Relaxed crystal structures

Tb2Co7B3 (P6/mmm), relaxed in r2SCAN:
{"group": "P6/mmm", "cell": {"a": 5.035, "c": 12.586}, "sites": [["Tb", "1a", 0, 0, 0], ["Tb", "1b", 0, 0, 0.5], ["Tb", "2e", 0, 0, 0.2637], ["Co", "2c", "1/3", "2/3", 0], ["Co", "6i", 0.5, 0, 0.1535], ["Co", "6i", 0.5, 0, 0.3851], ["B", "2d", "1/3", "2/3", 0.5], ["B", "4h", "1/3", "2/3", 0.2707]]}

TbCu2Si2 (I4/mmm), relaxed in r2SCAN:
{"group": "I4/mmm", "cell": {"a": 3.969, "c": 9.898}, "sites": [["Tb", "2a", 0, 0, 0], ["Cu", "4d", 0, 0.5, 0.25], ["Si", "4e", 0, 0, 0.3812]]}

KTb3Cu8Si8 (P4/mmm), relaxed in r2SCAN:
{"group": "P4/mmm", "cell": {"a": 4.004, "c": 19.94}, "sites": [["K", "1a", 0, 0, 0], ["Tb", "2h", 0.5, 0.5, 0.2539], ["Tb", "1b", 0, 0, 0.5], ["Cu", "4i", 0, 0.5, 0.1307], ["Cu", "4i", 0, 0.5, 0.377], ["Si", "2h", 0.5, 0.5, 0.0648], ["Si", "2g", 0, 0, 0.1944], ["Si", "2g", 0, 0, 0.3125], ["Si", "2h", 0.5, 0.5, 0.441]]}

KTb3Ni8As8 (P4/mmm), relaxed in r2SCAN:
{"group": "P4/mmm", "cell": {"a": 3.996, "c": 21.23}, "sites": [["K", "1a", 0, 0, 0], ["Tb", "2h", 0.5, 0.5, 0.2665], ["Tb", "1b", 0, 0, 0.5], ["Ni", "4i", 0, 0.5, 0.1493], ["Ni", "4i", 0, 0.5, 0.3834], ["As", "2h", 0.5, 0.5, 0.0918], ["As", "2g", 0, 0, 0.2041], ["As", "2g", 0, 0, 0.3264], ["As", "2h", 0.5, 0.5, 0.4392]]}

CsTb3Ni8As8 (P4/mmm), relaxed in r2SCAN:
{"group": "P4/mmm", "cell": {"a": 4.003, "c": 22.09}, "sites": [["Cs", "1a", 0, 0, 0], ["Tb", "2h", 0.5, 0.5, 0.2758], ["Tb", "1b", 0, 0, 0.5], ["Ni", "4i", 0, 0.5, 0.1631], ["Ni", "4i", 0, 0.5, 0.388], ["As", "2h", 0.5, 0.5, 0.1083], ["As", "2g", 0, 0, 0.2155], ["As", "2g", 0, 0, 0.3335], ["As", "2h", 0.5, 0.5, 0.4414]]}

CsTb3Ni2Cu6Si6As2 (P-4m2), relaxed in r2SCAN:
{"group": "P-4m2", "cell": {"a": 3.99, "c": 21.871}, "sites": [["Cs", "1a", 0, 0, 0], ["Tb", "2f", 0.5, 0.5, 0.275], ["Tb", "1d", 0, 0, 0.5], ["Ni", "2g", 0, 0.5, 0.1667], ["Cu", "2g", 0, 0.5, 0.833], ["Cu", "2g", 0, 0.5, 0.3877], ["Cu", "2g", 0, 0.5, 0.6118], ["As", "2f", 0.5, 0.5, 0.1095], ["Si", "2e", 0, 0, 0.2211], ["Si", "2e", 0, 0, 0.3291], ["Si", "2f", 0.5, 0.5, 0.4462]]}

CsTb3Cu8Ge8 (P4/mmm), relaxed in r2SCAN:
{"group": "P4/mmm", "cell": {"a": 4.066, "c": 22.547}, "sites": [["Cs", "1a", 0, 0, 0], ["Tb", "2h", 0.5, 0.5, 0.2747], ["Tb", "1b", 0, 0, 0.5], ["Cu", "4i", 0, 0.5, 0.1639], ["Cu", "4i", 0, 0.5, 0.3878], ["Ge", "2h", 0.5, 0.5, 0.1069], ["Ge", "2g", 0, 0, 0.2203], ["Ge", "2g", 0, 0, 0.3292], ["Ge", "2h", 0.5, 0.5, 0.4452]]}

CsTb7Ni4Cu12Si14As2 (P4/mmm), relaxed in r2SCAN:
{"group": "P4/mmm", "cell": {"a": 3.97, "c": 41.619}, "sites": [["Cs", "1a", 0, 0, 0], ["Tb", "2h", 0.5, 0.5, 0.1474], ["Tb", "2g", 0, 0, 0.2677], ["Tb", "2h", 0.5, 0.5, 0.3861], ["Tb", "1b", 0, 0, 0.5], ["Cu", "4i", 0, 0.5, 0.0899], ["Cu", "4i", 0, 0.5, 0.2084], ["Cu", "4i", 0, 0.5, 0.3271], ["Ni", "4i", 0, 0.5, 0.4431], ["As", "2h", 0.5, 0.5, 0.0571], ["Si", "2g", 0, 0, 0.1209], ["Si", "2g", 0, 0, 0.1772], ["Si", "2h", 0.5, 0.5, 0.2397], ["Si", "2h", 0.5, 0.5, 0.2961], ["Si", "2g", 0, 0, 0.3584], ["Si", "2g", 0, 0, 0.4158], ["Si", "2h", 0.5, 0.5, 0.4708]]}

CsTb7Ni4Cu12Si14Sb2 (P4/mmm), relaxed in r2SCAN:
{"group": "P4/mmm", "cell": {"a": 3.962, "c": 43.026}, "sites": [["Cs", "1a", 0, 0, 0], ["Tb", "2h", 0.5, 0.5, 0.1585], ["Tb", "2g", 0, 0, 0.2748], ["Tb", "2h", 0.5, 0.5, 0.3895], ["Tb", "1b", 0, 0, 0.5], ["Cu", "4i", 0, 0.5, 0.1026], ["Cu", "4i", 0, 0.5, 0.2172], ["Cu", "4i", 0, 0.5, 0.3324], ["Ni", "4i", 0, 0.5, 0.4449], ["Sb", "2h", 0.5, 0.5, 0.0628], ["Si", "2g", 0, 0, 0.1323], ["Si", "2g", 0, 0, 0.1868], ["Si", "2h", 0.5, 0.5, 0.2477], ["Si", "2h", 0.5, 0.5, 0.3023], ["Si", "2g", 0, 0, 0.3628], ["Si", "2g", 0, 0, 0.4183], ["Si", "2h", 0.5, 0.5, 0.4717]]}

CsTb7Ni4Cu12Si14Bi2 (P4/mmm), relaxed in r2SCAN:
{"group": "P4/mmm", "cell": {"a": 3.963, "c": 43.48}, "sites": [["Cs", "1a", 0, 0, 0], ["Tb", "2h", 0.5, 0.5, 0.1625], ["Tb", "2g", 0, 0, 0.2772], ["Tb", "2h", 0.5, 0.5, 0.3907], ["Tb", "1b", 0, 0, 0.5], ["Cu", "4i", 0, 0.5, 0.1073], ["Cu", "4i", 0, 0.5, 0.2202], ["Cu", "4i", 0, 0.5, 0.3341], ["Ni", "4i", 0, 0.5, 0.4454], ["Bi", "2h", 0.5, 0.5, 0.0642], ["Si", "2g", 0, 0, 0.1362], ["Si", "2g", 0, 0, 0.1901], ["Si", "2h", 0.5, 0.5, 0.2503], ["Si", "2h", 0.5, 0.5, 0.3044], ["Si", "2g", 0, 0, 0.3642], ["Si", "2g", 0, 0, 0.4192], ["Si", "2h", 0.5, 0.5, 0.4721]]}

CsTb7Ni4Cu12Si14Sb2 (P4mm), relaxed in r2SCAN:
{"group": "P4mm", "cell": {"a": 3.96, "c": 42.99}, "sites": [["Cs", "1a", 0, 0, 0.0001], ["Tb", "1b", 0.5, 0.5, 0.1591], ["Tb", "1a", 0, 0, 0.2753], ["Tb", "1b", 0.5, 0.5, 0.3899], ["Tb", "1a", 0, 0, 0.4997], ["Tb", "1b", 0.5, 0.5, 0.6103], ["Tb", "1a", 0, 0, 0.7252], ["Tb", "1b", 0.5, 0.5, 0.8415], ["Cu", "2c", 0.5, 0, 0.1029], ["Cu", "2c", 0.5, 0, 0.2178], ["Cu", "2c", 0.5, 0, 0.3332], ["Cu", "2c", 0.5, 0, 0.6675], ["Cu", "2c", 0.5, 0, 0.7827], ["Cu", "2c", 0.5, 0, 0.8975], ["Ni", "1a", 0, 0, 0.4182], ["Ni", "1b", 0.5, 0.5, 0.4726], ["Ni", "2c", 0.5, 0, 0.5548], ["Sb", "1b", 0.5, 0.5, 0.0631], ["Sb", "1b", 0.5, 0.5, 0.9373], ["Si", "1a", 0, 0, 0.1328], ["Si", "1a", 0, 0, 0.1873], ["Si", "1b", 0.5, 0.5, 0.2482], ["Si", "1b", 0.5, 0.5, 0.3031], ["Si", "1a", 0, 0, 0.3651], ["Si", "2c", 0.5, 0, 0.4454], ["Si", "1b", 0.5, 0.5, 0.5265], ["Si", "1a", 0, 0, 0.5814], ["Si", "1a", 0, 0, 0.637], ["Si", "1b", 0.5, 0.5, 0.6976], ["Si", "1b", 0.5, 0.5, 0.7522], ["Si", "1a", 0, 0, 0.8131], ["Si", "1a", 0, 0, 0.8677]]}

TbNi2Si2 (P4/nmm), relaxed in r2SCAN:
{"group": "P4/nmm", "origin": 2, "cell": {"a": 3.936, "c": 9.479}, "sites": [["Tb", "2c", 0.25, 0.25, 0.2493], ["Si", "2a", 0.75, 0.25, 0], ["Ni", "2b", 0.75, 0.25, 0.5], ["Ni", "2c", 0.25, 0.25, 0.8741], ["Si", "2c", 0.25, 0.25, 0.6288]]}

CsTb7Ni4Cu12Si14Sb2 (P4/mmm), relaxed in r2SCAN:
{"group": "P4/mmm", "cell": {"a": 3.974, "c": 42.593}, "sites": [["Cs", "1a", 0, 0, 0], ["Tb", "2h", 0.5, 0.5, 0.1577], ["Tb", "2g", 0, 0, 0.2689], ["Tb", "2h", 0.5, 0.5, 0.3842], ["Tb", "1b", 0, 0, 0.5], ["Cu", "4i", 0, 0.5, 0.1023], ["Si", "4i", 0, 0.5, 0.2137], ["Cu", "4i", 0, 0.5, 0.3262], ["Cu", "4i", 0, 0.5, 0.4421], ["Sb", "2h", 0.5, 0.5, 0.0628], ["Si", "2g", 0, 0, 0.1336], ["Ni", "2g", 0, 0, 0.187], ["Ni", "2h", 0.5, 0.5, 0.2407], ["Si", "2h", 0.5, 0.5, 0.2942], ["Si", "2g", 0, 0, 0.3563], ["Si", "2g", 0, 0, 0.4117], ["Si", "2h", 0.5, 0.5, 0.4724]]}
